Relaxed structures from a DFT study of the bcc Mo(110) / 7 atomic planes of hcp Ru(0001) / bcc Mo(110) junction

They can include metastable forms and reference structures, such as a clean host or a free molecule. Learned potentials proposed many of the starting structures, and made any amorphous part.

The stack (Mo139Ru105), relaxed in r2SCAN under constraints:
244
Lattice="8.1615 0 0 1.4613 11.9069 0 0 0 49" pbc="T T F"
Mo 1.51 0.425 6.5
Mo 4.529 1.276 6.5
Mo 7.548 2.126 6.5
Mo 2.406 2.977 6.5
Mo 5.425 3.827 6.5
Mo 8.444 4.678 6.5
Mo 3.302 5.528 6.5
Mo 6.321 6.379 6.5
Mo 1.179 7.229 6.5
Mo 4.198 8.08 6.5
Mo 7.217 8.93 6.5
Mo 2.075 9.781 6.5
Mo 5.094 10.631 6.5
Mo 8.113 11.482 6.5
Mo 0 0 8.739
Mo 3.019 0.85 8.739
Mo 6.038 1.701 8.739
Mo 0.896 2.551 8.739
Mo 3.915 3.402 8.739
Mo 6.935 4.252 8.739
Mo 1.792 5.103 8.739
Mo 4.811 5.953 8.739
Mo 7.831 6.804 8.739
Mo 2.688 7.654 8.739
Mo 5.708 8.505 8.739
Mo 8.727 9.355 8.739
Mo 3.584 10.206 8.739
Mo 6.604 11.056 8.739
Mo 1.514 0.426 10.967
Mo 4.534 1.28 10.978
Mo 7.559 2.128 10.982
Mo 2.419 2.979 10.976
Mo 5.437 3.832 10.978
Mo 8.454 4.677 11.002
Mo 3.302 5.528 10.98
Mo 6.311 6.379 10.998
Mo 1.165 7.225 10.978
Mo 4.187 8.075 10.977
Mo 7.206 8.928 10.981
Mo 2.068 9.774 10.977
Mo 5.09 10.628 10.97
Mo 8.112 11.482 10.975
Mo 3.044 0.843 13.198
Mo 6.071 1.709 13.2
Mo 0.939 2.543 13.209
Mo 3.949 3.427 13.216
Mo 6.95 4.259 13.224
Mo 1.81 5.102 13.247
Mo 4.788 5.953 13.248
Mo 7.808 6.801 13.224
Mo 2.645 7.628 13.217
Mo 5.663 8.508 13.21
Mo 8.693 9.347 13.201
Mo 3.563 10.207 13.198
Mo 6.595 11.055 13.198
Mo 1.47 11.901 13.198
Mo 1.581 0.434 15.44
Mo 4.605 1.272 15.409
Mo 7.622 2.1 15.44
Mo 2.597 2.987 15.414
Mo 5.532 3.882 15.446
Mo 3.987 8.036 15.41
Mo 7.182 8.998 15.444
Mo 1.998 9.762 15.434
Mo 5.017 10.589 15.431
Mo 8.16 11.508 15.435
Mo 8.488 4.608 15.455
Mo 6.25 6.472 15.461
Mo 1.032 7.173 15.461
Ru 3.188 0.784 17.607
Ru 3.26 5.499 17.626
Ru 3.339 10.309 17.626
Ru 0.402 0.725 17.676
Ru 5.906 0.825 17.685
Ru 4.537 3.125 17.657
Ru 1.747 3.164 17.706
Ru 7.247 3.166 17.738
Ru 6.005 5.446 17.739
Ru 7.418 7.85 17.716
Ru 2.019 7.922 17.66
Ru 4.759 7.873 17.717
Ru 8.734 10.216 17.674
Ru 6.076 10.301 17.691
Ru 8.721 5.553 17.759
Ru 0.484 2.301 19.823
Ru 3.197 2.311 19.794
Ru 5.93 2.339 19.82
Ru 1.927 4.723 19.778
Ru 4.595 4.705 19.79
Ru 3.326 7.072 19.761
Ru 6.038 7.076 19.844
Ru 8.771 7.12 19.835
Ru 7.399 9.445 19.823
Ru 1.971 9.481 19.793
Ru 4.677 9.48 19.779
Ru 8.743 11.826 19.817
Ru 3.309 11.852 19.772
Ru 6.024 11.864 19.779
Ru 7.355 4.718 19.851
Ru 0.496 0.727 21.903
Ru 3.21 0.733 21.89
Ru 5.932 0.738 21.9
Ru 1.873 3.12 21.894
Ru 4.585 3.118 21.891
Ru 7.314 3.114 21.911
Ru 3.277 5.508 21.91
Ru 5.983 5.495 21.91
Ru 8.727 5.511 21.912
Ru 1.962 7.892 21.904
Ru 4.661 7.889 21.904
Ru 7.386 7.884 21.917
Ru 3.313 10.269 21.896
Ru 6.03 10.27 21.901
Ru 8.753 10.257 21.906
Ru 0.517 2.319 24.028
Ru 3.236 2.316 24.032
Ru 5.954 2.316 24.027
Ru 1.917 4.706 24.022
Ru 4.63 4.701 24.034
Ru 7.354 4.702 24.019
Ru 3.303 7.089 24.028
Ru 6.014 7.09 24.039
Ru 8.742 7.089 24.031
Ru 1.951 9.471 24.033
Ru 4.67 9.471 24.029
Ru 7.383 9.472 24.038
Ru 3.319 11.848 24.027
Ru 6.036 11.847 24.025
Ru 8.754 11.848 24.033
Ru 1.881 3.126 26.139
Ru 4.592 3.107 26.145
Ru 7.314 3.116 26.147
Ru 3.292 5.52 26.149
Ru 6.004 5.501 26.143
Ru 8.727 5.506 26.145
Ru 0.494 0.733 26.157
Ru 3.206 0.721 26.161
Ru 5.928 0.731 26.169
Ru 1.946 7.887 26.154
Ru 4.667 7.896 26.171
Ru 7.38 7.884 26.155
Ru 3.305 10.258 26.164
Ru 6.024 10.268 26.179
Ru 8.747 10.262 26.161
Ru 0.498 2.335 28.232
Ru 3.196 2.297 28.242
Ru 5.929 2.322 28.233
Ru 1.945 4.739 28.232
Ru 4.649 4.695 28.232
Ru 7.375 4.71 28.208
Ru 8.762 7.087 28.233
Ru 3.324 7.119 28.266
Ru 6.032 7.066 28.266
Ru 1.949 9.454 28.269
Ru 4.668 9.489 28.299
Ru 7.382 9.457 28.28
Ru 3.289 11.825 28.272
Ru 8.739 11.847 28.261
Ru 6.011 11.858 28.279
Ru 4.519 3.064 30.324
Ru 7.274 3.081 30.346
Ru 1.819 3.192 30.304
Ru 6.048 5.416 30.329
Ru 3.388 5.572 30.346
Ru 0.408 0.812 30.358
Ru 3.101 0.754 30.418
Ru 5.927 0.79 30.412
Ru 8.797 5.527 30.366
Ru 7.404 7.838 30.354
Ru 1.949 7.876 30.42
Ru 4.762 7.932 30.42
Ru 3.251 10.264 30.443
Ru 6.056 10.337 30.432
Ru 8.705 10.288 30.374
Mo 4.227 0.941 32.648
Mo 5.113 3.542 32.639
Mo 7.981 4.34 32.57
Mo 2.706 5.104 32.648
Mo 8.825 6.933 32.629
Mo 3.634 7.69 32.645
Mo 4.671 10.26 32.641
Mo 1.17 0.038 32.663
Mo 7.188 1.721 32.659
Mo 2.033 2.537 32.659
Mo 5.83 6.116 32.671
Mo 6.738 8.61 32.68
Mo 1.649 9.451 32.651
Mo 7.706 11.105 32.681
Mo 2.615 0.473 34.897
Mo 5.632 1.357 34.891
Mo 0.482 2.193 34.884
Mo 3.498 3.043 34.874
Mo 6.51 3.904 34.878
Mo 1.339 4.739 34.879
Mo 4.348 5.601 34.875
Mo 7.372 6.45 34.886
Mo 2.222 7.289 34.889
Mo 5.243 8.168 34.902
Mo 8.28 8.999 34.91
Mo 3.149 9.833 34.899
Mo 6.176 10.716 34.903
Mo 9.21 11.543 34.909
Mo 1.079 0.069 37.129
Mo 4.1 0.924 37.134
Mo 7.117 1.772 37.123
Mo 1.974 2.617 37.118
Mo 4.992 3.477 37.123
Mo 8.007 4.321 37.119
Mo 2.863 5.166 37.124
Mo 5.881 6.025 37.12
Mo 8.9 6.869 37.126
Mo 3.756 7.717 37.132
Mo 6.779 8.574 37.129
Mo 1.639 9.421 37.133
Mo 4.659 10.274 37.14
Mo 7.679 11.128 37.13
Mo 2.583 0.494 39.367
Mo 5.602 1.344 39.367
Mo 0.46 2.195 39.367
Mo 3.479 3.045 39.367
Mo 6.499 3.896 39.367
Mo 1.356 4.746 39.367
Mo 4.375 5.597 39.367
Mo 7.395 6.447 39.367
Mo 2.252 7.298 39.367
Mo 5.272 8.148 39.367
Mo 8.291 8.999 39.367
Mo 3.148 9.849 39.367
Mo 6.168 10.7 39.367
Mo 9.187 11.55 39.367
Mo 1.074 0.069 41.607
Mo 4.093 0.919 41.607
Mo 7.112 1.77 41.607
Mo 1.97 2.62 41.607
Mo 4.989 3.471 41.607
Mo 8.008 4.321 41.607
Mo 2.866 5.171 41.607
Mo 5.885 6.022 41.607
Mo 8.904 6.872 41.607
Mo 3.762 7.723 41.607
Mo 6.781 8.573 41.607
Mo 1.639 9.424 41.607
Mo 4.658 10.274 41.607
Mo 7.677 11.125 41.607

One of the parted halves (Mo70Ru105), relaxed in r2SCAN with the first 28 atoms held:
175
Lattice="8.1615 0 0 1.4613 11.9069 0 0 0 49" pbc="T T F"
Mo 1.51 0.425 6.5
Mo 4.529 1.276 6.5
Mo 7.548 2.126 6.5
Mo 2.406 2.977 6.5
Mo 5.425 3.827 6.5
Mo 8.444 4.678 6.5
Mo 3.302 5.528 6.5
Mo 6.321 6.379 6.5
Mo 1.179 7.229 6.5
Mo 4.198 8.08 6.5
Mo 7.217 8.93 6.5
Mo 2.075 9.781 6.5
Mo 5.094 10.631 6.5
Mo 8.113 11.482 6.5
Mo 0 0 8.739
Mo 3.019 0.85 8.739
Mo 6.038 1.701 8.739
Mo 0.896 2.551 8.739
Mo 3.915 3.402 8.739
Mo 6.935 4.252 8.739
Mo 1.792 5.103 8.739
Mo 4.811 5.953 8.739
Mo 7.831 6.804 8.739
Mo 2.688 7.654 8.739
Mo 5.708 8.505 8.739
Mo 8.727 9.355 8.739
Mo 3.584 10.206 8.739
Mo 6.604 11.056 8.739
Mo 1.513 0.427 10.966
Mo 4.534 1.281 10.976
Mo 7.556 2.129 10.977
Mo 2.416 2.985 10.972
Mo 5.433 3.833 10.983
Mo 8.451 4.678 10.988
Mo 3.308 5.538 10.983
Mo 6.323 6.381 10.988
Mo 1.179 7.226 10.983
Mo 4.197 8.085 10.987
Mo 7.215 8.929 10.981
Mo 2.071 9.777 10.974
Mo 5.094 10.635 10.978
Mo 8.117 11.481 10.973
Mo 3.032 0.872 13.202
Mo 6.066 1.699 13.196
Mo 0.932 2.535 13.208
Mo 3.951 3.419 13.214
Mo 6.963 4.256 13.222
Mo 1.817 5.106 13.232
Mo 4.828 5.966 13.228
Mo 7.818 6.802 13.227
Mo 2.667 7.663 13.233
Mo 5.69 8.512 13.221
Mo 8.701 9.352 13.218
Mo 3.56 10.231 13.204
Mo 6.597 11.061 13.196
Mo 1.466 11.896 13.207
Mo 4.562 1.263 15.427
Mo 7.651 2.104 15.443
Mo 5.51 3.783 15.448
Mo 8.519 4.602 15.443
Mo 4.152 8.183 15.434
Mo 5.056 10.676 15.426
Mo 1.527 0.419 15.463
Mo 2.547 3.007 15.457
Mo 3.44 5.606 15.468
Mo 6.305 6.402 15.541
Mo 1.026 7.168 15.458
Mo 7.144 8.999 15.479
Mo 1.952 9.754 15.461
Mo 8.128 11.517 15.456
Ru 0.1 0.422 17.659
Ru 5.556 0.444 17.729
Ru 2.905 0.494 17.673
Ru 1.408 2.819 17.679
Ru 4.233 2.856 17.69
Ru 6.879 2.878 17.746
Ru 7.107 7.594 17.741
Ru 5.716 9.901 17.749
Ru 8.42 9.942 17.682
Ru 3.071 9.996 17.686
Ru 2.823 5.132 17.775
Ru 5.579 5.148 17.757
Ru 8.285 5.26 17.799
Ru 4.356 7.481 17.775
Ru 1.697 7.64 17.763
Ru 2.858 2.02 19.826
Ru 5.586 2.007 19.846
Ru 8.3 1.987 19.836
Ru 4.339 9.133 19.843
Ru 1.631 9.186 19.842
Ru 5.69 11.523 19.828
Ru 8.419 11.523 19.842
Ru 2.976 11.557 19.807
Ru 1.506 4.366 19.865
Ru 4.237 4.39 19.873
Ru 6.967 4.402 19.874
Ru 2.956 6.763 19.874
Ru 5.685 6.779 19.897
Ru 8.416 6.807 19.873
Ru 7.069 9.156 19.877
Ru 0.152 0.42 21.938
Ru 2.87 0.43 21.926
Ru 5.593 0.425 21.941
Ru 1.518 2.791 21.942
Ru 4.238 2.801 21.936
Ru 6.965 2.803 21.946
Ru 2.972 9.964 21.936
Ru 5.686 9.952 21.949
Ru 8.413 9.956 21.949
Ru 2.904 5.178 21.957
Ru 5.624 5.186 21.957
Ru 8.352 5.195 21.965
Ru 1.598 7.588 21.961
Ru 4.312 7.571 21.962
Ru 7.034 7.575 21.962
Ru 2.888 2.011 24.072
Ru 5.607 2.011 24.068
Ru 8.329 2.012 24.068
Ru 1.55 4.389 24.069
Ru 4.271 4.389 24.078
Ru 6.99 4.391 24.072
Ru 2.94 6.776 24.071
Ru 5.661 6.774 24.084
Ru 8.383 6.777 24.075
Ru 1.604 9.161 24.074
Ru 4.319 9.16 24.067
Ru 7.041 9.16 24.075
Ru 2.976 11.541 24.066
Ru 5.692 11.54 24.061
Ru 8.415 11.542 24.067
Ru 0.156 0.429 26.198
Ru 2.877 0.429 26.199
Ru 5.598 0.429 26.201
Ru 1.535 2.809 26.201
Ru 4.255 2.809 26.201
Ru 6.977 2.809 26.202
Ru 2.917 5.191 26.203
Ru 5.638 5.191 26.203
Ru 8.359 5.191 26.205
Ru 1.582 7.576 26.204
Ru 4.302 7.576 26.206
Ru 7.023 7.575 26.201
Ru 2.963 9.957 26.199
Ru 5.683 9.957 26.202
Ru 8.403 9.957 26.197
Ru 2.893 2.013 28.324
Ru 5.615 2.014 28.322
Ru 8.335 2.014 28.325
Ru 1.554 4.396 28.323
Ru 4.274 4.395 28.323
Ru 6.996 4.396 28.321
Ru 2.936 6.778 28.323
Ru 5.657 6.777 28.324
Ru 8.378 6.777 28.322
Ru 1.597 9.16 28.324
Ru 4.318 9.161 28.322
Ru 7.038 9.16 28.325
Ru 2.976 11.54 28.323
Ru 5.696 11.541 28.321
Ru 8.417 11.541 28.325
Ru 0.157 0.435 30.35
Ru 1.537 2.815 30.349
Ru 4.255 2.814 30.349
Ru 6.978 2.814 30.35
Ru 2.918 5.198 30.349
Ru 5.637 5.198 30.349
Ru 1.578 7.577 30.35
Ru 4.298 7.579 30.35
Ru 7.017 7.579 30.348
Ru 2.959 9.957 30.35
Ru 8.4 9.962 30.348
Ru 2.876 0.431 30.35
Ru 5.599 0.433 30.35
Ru 8.359 5.195 30.351
Ru 5.681 9.961 30.35

One of the parted halves (Mo70), relaxed in r2SCAN with the first 28 atoms held:
70
Lattice="8.1615 0 0 1.4613 11.9069 0 0 0 49" pbc="T T F"
Mo 2.589 0.04 39.415
Mo 5.608 0.89 39.415
Mo 0.466 1.741 39.415
Mo 3.485 2.591 39.415
Mo 6.504 3.442 39.415
Mo 1.362 4.292 39.415
Mo 4.381 5.142 39.415
Mo 7.401 5.993 39.415
Mo 2.258 6.843 39.415
Mo 5.277 7.694 39.415
Mo 8.297 8.544 39.415
Mo 3.154 9.395 39.415
Mo 6.174 10.245 39.415
Mo 9.193 11.096 39.415
Mo 4.099 0.465 41.654
Mo 7.118 1.315 41.654
Mo 1.976 2.166 41.654
Mo 4.995 3.016 41.654
Mo 8.014 3.867 41.654
Mo 2.872 4.717 41.654
Mo 5.891 5.568 41.654
Mo 8.91 6.418 41.654
Mo 3.768 7.269 41.654
Mo 6.787 8.119 41.654
Mo 1.645 8.97 41.654
Mo 4.664 9.82 41.654
Mo 7.683 10.671 41.654
Mo 2.541 11.521 41.654
Mo 4.098 0.464 32.792
Mo 7.116 1.316 32.792
Mo 1.975 2.165 32.792
Mo 4.993 3.016 32.791
Mo 8.014 3.866 32.792
Mo 2.871 4.717 32.792
Mo 5.891 5.567 32.792
Mo 8.909 6.419 32.791
Mo 3.768 7.269 32.791
Mo 6.786 8.12 32.792
Mo 1.645 8.969 32.792
Mo 4.663 9.82 32.792
Mo 7.683 10.67 32.792
Mo 2.539 11.521 32.792
Mo 2.589 0.039 34.924
Mo 5.608 0.89 34.924
Mo 0.466 1.741 34.924
Mo 3.485 2.591 34.924
Mo 6.504 3.441 34.924
Mo 1.362 4.292 34.924
Mo 4.381 5.142 34.924
Mo 7.401 5.993 34.924
Mo 2.258 6.843 34.924
Mo 5.277 7.694 34.924
Mo 8.296 8.544 34.924
Mo 3.154 9.395 34.924
Mo 6.173 10.245 34.924
Mo 9.192 11.096 34.924
Mo 4.098 0.465 37.175
Mo 7.118 1.315 37.175
Mo 1.975 2.166 37.175
Mo 4.994 3.016 37.175
Mo 8.014 3.867 37.175
Mo 2.871 4.717 37.175
Mo 5.89 5.568 37.175
Mo 8.91 6.418 37.175
Mo 3.767 7.269 37.175
Mo 6.787 8.119 37.175
Mo 1.644 8.97 37.175
Mo 4.663 9.82 37.175
Mo 7.683 10.671 37.175
Mo 2.54 11.521 37.175
